Relaxed point defects in MgNi2O5 (Cmcm)

Each is one defect in a periodic cell, named by the atoms that it adds and removes. Nearby atoms may have rearranged, and its site needn't be the most stable one. Unless it was free, the lattice is the bulk crystal's, which may come from another functional.

One O vacancy (Mg12Ni24O59, net moment 0.4 μB), relaxed in r2SCAN:
95
Lattice="0 0 10.3207 0 -10.5388 0 11.2559 0 0" pbc="T T T"
O 0 -8.59 0.748
O 3.723 -8.444 0.776
O 7.533 -8.444 0.776
O 1.858 -3.218 0.781
O 5.628 -3.16 0.795
O 9.398 -3.218 0.781
Ni 1.848 -8.114 0.966
Ni 9.408 -8.114 0.966
Ni 5.628 -8.009 1.015
Ni 0 -2.812 0.997
Ni 3.737 -2.786 0.999
Ni 7.519 -2.786 0.999
O 1.78 -6.386 1.876
O 9.476 -6.386 1.876
O 5.628 -6.302 1.876
O 0 -1.091 1.875
O 3.692 -1.066 1.875
O 7.564 -1.066 1.875
Mg 0 -9.668 2.567
Mg 3.76 -9.637 2.567
Mg 7.496 -9.637 2.567
O 1.876 -9.073 2.568
O 5.628 -9.089 2.567
O 9.38 -9.073 2.568
Mg 1.873 -4.408 2.569
Mg 9.383 -4.408 2.569
Mg 5.628 -4.338 2.569
O 0 -3.812 2.569
O 3.742 -3.815 2.569
O 7.514 -3.815 2.569
O 1.78 -6.387 3.263
O 9.476 -6.387 3.263
O 5.628 -6.303 3.262
O 0 -1.091 3.261
O 3.692 -1.065 3.261
O 7.564 -1.065 3.261
Ni 5.628 -8.011 4.12
Ni 0 -2.81 4.141
Ni 3.737 -2.785 4.138
Ni 7.519 -2.785 4.138
Ni 1.848 -8.117 4.169
Ni 9.408 -8.117 4.169
O 5.628 -3.159 4.342
O 0 -8.591 4.386
O 3.722 -8.448 4.359
O 7.534 -8.448 4.359
O 1.858 -3.215 4.356
O 9.398 -3.215 4.356
O 0 -2.189 5.929
O 1.914 -7.622 5.979
O 9.342 -7.622 5.979
O 5.628 -7.45 5.959
O 3.759 -2.225 5.957
O 7.497 -2.225 5.957
Ni 3.767 -7.902 6.157
Ni 7.489 -7.902 6.157
Ni 1.864 -2.619 6.168
Ni 5.628 -2.624 6.154
Ni 9.392 -2.619 6.168
Ni 0 -8.175 6.321
O 3.904 -9.629 7.036
O 7.351 -9.629 7.036
O 5.628 -4.353 7.033
O 1.903 -4.35 7.039
O 9.353 -4.35 7.039
O 0 -9.451 7.729
O 3.741 -6.914 7.728
O 7.515 -6.914 7.728
O 0 -6.84 7.727
Mg 1.848 -6.348 7.727
Mg 5.628 -6.312 7.727
Mg 9.408 -6.348 7.727
O 1.855 -1.573 7.73
O 5.628 -1.645 7.73
O 9.401 -1.573 7.73
Mg 3.753 -1.054 7.729
Mg 7.503 -1.054 7.729
Mg 0 -0.889 7.731
O 3.904 -9.628 8.423
O 7.352 -9.628 8.423
O 1.901 -4.35 8.416
O 5.628 -4.353 8.425
O 9.355 -4.35 8.416
Ni 0 -8.172 9.135
Ni 3.767 -7.9 9.3
Ni 7.489 -7.9 9.3
Ni 1.864 -2.621 9.289
Ni 5.628 -2.625 9.304
Ni 9.392 -2.621 9.289
O 1.914 -7.619 9.476
O 9.342 -7.619 9.476
O 5.628 -7.448 9.496
O 0 -2.191 9.528
O 3.759 -2.228 9.5
O 7.497 -2.228 9.5
